Relaxed structures: R-3m RbNdO2(10-14) on Pm-3m LaAlO3(110)

3 cells of RbNdO2(10-14) on 4 of LaAlO3(110), with [20-2-1] along [001]; the film is strained by −2.1% and −2.6% in the plane and +2.3% along its normal. The learned potential PET-MAD placed the film on the substrate, for up to three pairs of terminations. DFT then relaxed up to 6 Å on each side of the interface, with the rest of the substrate held and the rest of the film rigid, and the same atoms of each slab alone.

The interface (28 Al, 28 La, 21 Nd, 126 O and 21 Rb atoms), relaxed in r2SCAN+rVV10:
224
Lattice="7.5497 0 0 0 10.6769 0 0 0 51.2" pbc="T T F"
O 1.888 4.324 6.833
O 5.663 4.324 6.833
O 1.888 9.662 6.833
O 5.663 9.662 6.833
O 0.001 2.528 7.733
O 3.776 2.528 7.733
O 0.001 7.867 7.733
O 3.776 7.867 7.733
La 0.001 5.275 7.797
La 3.776 5.275 7.797
La 0.001 10.613 7.797
La 3.776 10.613 7.797
Al 1.889 2.824 7.906
Al 5.664 2.824 7.906
Al 1.889 8.163 7.906
Al 5.664 8.163 7.906
O 1.889 1.278 9.041
O 5.664 1.278 9.041
O 1.889 6.617 9.041
O 5.664 6.617 9.041
O 1.887 3.895 9.359
O 5.662 3.895 9.359
O 1.887 9.234 9.359
O 5.662 9.234 9.359
O 0 0.019 10.517
Al 1.888 0.003 10.516
O 3.775 0.019 10.517
Al 5.663 0.003 10.516
La 3.773 2.647 10.542
La 7.548 2.647 10.542
Al 1.888 5.342 10.516
Al 5.663 5.342 10.516
O 0 5.357 10.517
O 3.775 5.357 10.517
La 3.773 7.986 10.542
La 7.548 7.986 10.542
O 1.888 1.38 11.81
O 5.663 1.38 11.81
O 1.888 6.718 11.81
O 5.663 6.718 11.81
O 1.89 4.064 11.925
O 5.664 4.064 11.925
O 1.89 9.403 11.925
O 5.664 9.403 11.925
La 0 0 13.193
La 3.775 0 13.193
O 0 2.669 13.193
Al 1.887 2.669 13.193
O 3.775 2.669 13.193
Al 5.662 2.669 13.193
La 0 5.338 13.193
La 3.775 5.338 13.193
O 0 8.008 13.193
Al 1.887 8.008 13.193
O 3.775 8.008 13.193
Al 5.662 8.008 13.193
O 1.887 1.335 14.527
O 5.662 1.335 14.527
O 1.887 4.004 14.527
O 5.662 4.004 14.527
O 1.887 6.673 14.527
O 5.662 6.673 14.527
O 1.887 9.342 14.527
O 5.662 9.342 14.527
O 0 0 15.862
Al 1.887 0 15.862
O 3.775 0 15.862
Al 5.662 0 15.862
La 0 2.669 15.862
La 3.775 2.669 15.862
O 0 5.338 15.862
Al 1.887 5.338 15.862
O 3.775 5.338 15.862
Al 5.662 5.338 15.862
La 0 8.008 15.862
La 3.775 8.008 15.862
O 1.887 1.335 17.197
O 5.662 1.335 17.197
O 1.887 4.004 17.197
O 5.662 4.004 17.197
O 1.887 6.673 17.197
O 5.662 6.673 17.197
O 1.887 9.342 17.197
O 5.662 9.342 17.197
La 0 0 18.531
La 3.775 0 18.531
O 0 2.669 18.531
Al 1.887 2.669 18.531
O 3.775 2.669 18.531
Al 5.662 2.669 18.531
La 0 5.338 18.531
La 3.775 5.338 18.531
O 0 8.008 18.531
Al 1.887 8.008 18.531
O 3.775 8.008 18.531
Al 5.662 8.008 18.531
O 1.836 4.065 19.805
O 5.712 4.086 19.782
O 1.819 9.395 19.821
O 5.729 9.417 19.797
O 1.917 1.385 19.939
O 5.631 1.399 19.946
O 1.927 6.731 19.944
O 5.622 6.747 19.954
La 0.002 2.651 21.1
La 0.003 7.998 21.129
O 3.771 10.576 21.136
La 3.776 2.658 21.223
Al 1.917 5.34 21.231
O 3.773 5.26 21.157
Al 5.63 5.344 21.224
O 0.001 5.485 21.218
Al 1.922 10.662 21.235
Al 5.622 10.663 21.229
O 7.549 0.117 21.256
La 3.766 7.962 21.265
O 5.809 3.87 22.313
O 1.745 3.891 22.369
O 1.786 9.223 22.421
O 5.758 9.19 22.365
O 2.019 1.219 22.742
O 5.516 1.21 22.745
O 1.985 6.578 22.77
O 5.558 6.564 22.776
Al 1.859 2.762 23.741
Al 5.68 2.809 23.726
O 3.786 2.789 23.834
La 7.548 5.285 23.777
Al 5.638 8.154 23.814
La 7.532 10.618 23.805
O 7.524 2.369 23.89
Al 1.889 8.153 23.851
O 7.544 7.729 24.055
O 3.764 7.984 24.068
La 3.765 0.09 24.369
La 3.753 5.225 24.457
O 5.793 4.205 24.907
O 1.721 4.039 25.001
O 5.752 9.594 24.952
O 1.778 9.569 25.052
O 3.394 1.222 26.387
O 3.572 5.193 26.807
Rb 5.944 6.981 27.074
Nd 1.952 3.297 27.265
Rb 5.792 3.246 27.357
Nd 1.998 10.274 27.448
Rb 5.808 10.349 27.548
Nd 2.139 6.886 27.662
O 3.594 8.625 27.677
O 0.518 1.506 27.755
O 0.519 5.047 27.793
O 0.495 8.531 27.875
O 2.093 3.273 29.706
O 2.051 6.784 29.927
O 2.012 10.409 29.88
Nd 0.497 1.5 30.145
Rb 4.293 5.067 30.115
Nd 0.451 5.02 30.157
Nd 0.444 8.613 30.221
Rb 4.245 1.478 30.25
Rb 4.221 8.617 30.294
O 6.439 3.255 30.492
O 6.466 6.807 30.511
O 6.463 10.406 30.499
O 0.463 1.449 32.609
O 0.463 5.008 32.609
O 0.463 8.567 32.609
Rb 2.635 3.285 32.907
Nd 6.413 3.281 32.904
Rb 2.635 6.844 32.907
Nd 6.413 6.84 32.904
Rb 2.635 10.403 32.907
Nd 6.413 10.399 32.904
O 4.805 1.555 33.2
O 4.805 5.114 33.2
O 4.805 8.673 33.2
O 6.354 3.228 35.316
O 6.354 6.787 35.316
O 6.354 10.346 35.316
Rb 0.976 1.506 35.614
Nd 4.754 1.502 35.612
Rb 0.976 5.065 35.614
Nd 4.754 5.061 35.612
Rb 0.976 8.624 35.614
Nd 4.754 8.619 35.612
O 3.147 3.335 35.908
O 3.147 6.894 35.908
O 3.147 10.453 35.908
O 4.696 1.449 38.024
O 4.696 5.008 38.024
O 4.696 8.567 38.024
Nd 3.095 3.281 38.32
Rb 6.867 3.285 38.322
Nd 3.095 6.84 38.32
Rb 6.867 6.844 38.322
Nd 3.095 10.399 38.32
Rb 6.867 10.403 38.322
O 1.488 1.555 38.615
O 1.488 5.114 38.615
O 1.488 8.673 38.615
O 3.008 3.297 40.78
O 3.008 6.856 40.78
O 3.008 10.415 40.78
Nd 1.459 1.521 41.141
Rb 5.169 1.518 41.112
Nd 1.459 5.08 41.141
Rb 5.169 5.077 41.112
Nd 1.459 8.639 41.141
Rb 5.169 8.636 41.112
O 7.385 3.301 41.431
O 7.385 6.86 41.431
O 7.385 10.418 41.431
O 1.296 1.52 43.56
O 1.296 5.078 43.56
O 1.296 8.637 43.56
Nd 7.179 3.303 43.786
Nd 7.179 6.862 43.786
Nd 7.179 10.421 43.786
O 5.687 1.521 43.928
O 5.687 5.08 43.928
O 5.687 8.639 43.928
Rb 3.473 3.304 44.234
Rb 3.473 6.863 44.234
Rb 3.473 10.422 44.234

The strained slab of R-3m RbNdO2(10-14) alone (21 Nd, 42 O and 21 Rb atoms), relaxed in r2SCAN+rVV10:
84
Lattice="7.5497 0 0 0 10.6769 0 0 0 30.72" pbc="T T F"
Rb 5.885 3.24 6.916
Rb 5.886 6.799 6.917
Rb 5.885 10.357 6.927
O 3.636 1.46 7.178
O 3.636 5.018 7.177
O 3.636 8.578 7.178
Nd 2.162 3.24 7.39
Nd 2.162 6.799 7.39
Nd 2.162 10.358 7.39
O 0.526 1.46 7.535
O 0.526 5.019 7.535
O 0.527 8.577 7.535
O 1.982 3.24 9.656
O 1.982 6.798 9.657
O 1.982 10.358 9.656
Nd 0.367 1.46 9.924
Nd 0.366 5.019 9.923
Nd 0.367 8.578 9.924
Rb 4.214 1.465 9.967
Rb 4.214 5.023 9.968
Rb 4.214 8.583 9.968
O 6.393 3.239 10.246
O 6.393 6.798 10.246
O 6.393 10.357 10.245
O 0.372 1.425 12.361
O 0.372 4.984 12.361
O 0.372 8.543 12.361
Rb 2.543 3.262 12.659
Nd 6.321 3.258 12.656
Rb 2.543 6.821 12.659
Nd 6.321 6.817 12.656
Rb 2.543 10.38 12.659
Nd 6.321 10.376 12.656
O 4.714 1.532 12.952
O 4.714 5.091 12.952
O 4.714 8.65 12.952
O 6.263 3.205 15.069
O 6.263 6.764 15.069
O 6.263 10.323 15.069
Rb 0.885 1.482 15.366
Nd 4.663 1.478 15.364
Rb 0.885 5.041 15.366
Nd 4.663 5.037 15.364
Rb 0.885 8.6 15.366
Nd 4.663 8.596 15.364
O 3.055 3.312 15.66
O 3.055 6.87 15.66
O 3.055 10.429 15.66
O 4.604 1.425 17.776
O 4.604 4.984 17.776
O 4.604 8.543 17.776
Nd 3.004 3.258 18.072
Rb 6.776 3.262 18.074
Nd 3.004 6.817 18.072
Rb 6.776 6.821 18.074
Nd 3.004 10.376 18.072
Rb 6.776 10.38 18.074
O 1.397 1.532 18.368
O 1.397 5.091 18.368
O 1.397 8.65 18.368
O 2.917 3.274 20.532
O 2.917 6.833 20.532
O 2.917 10.392 20.532
Nd 1.368 1.497 20.893
Rb 5.078 1.495 20.864
Nd 1.368 5.056 20.893
Rb 5.078 5.054 20.864
Nd 1.368 8.615 20.893
Rb 5.078 8.613 20.864
O 7.294 3.277 21.184
O 7.294 6.836 21.184
O 7.294 10.395 21.184
O 1.205 1.496 23.313
O 1.205 5.055 23.313
O 1.205 8.614 23.313
Nd 7.088 3.28 23.538
Nd 7.088 6.839 23.538
Nd 7.088 10.398 23.538
O 5.596 1.497 23.68
O 5.596 5.056 23.68
O 5.596 8.615 23.68
Rb 3.382 3.28 23.986
Rb 3.382 6.839 23.986
Rb 3.382 10.398 23.986
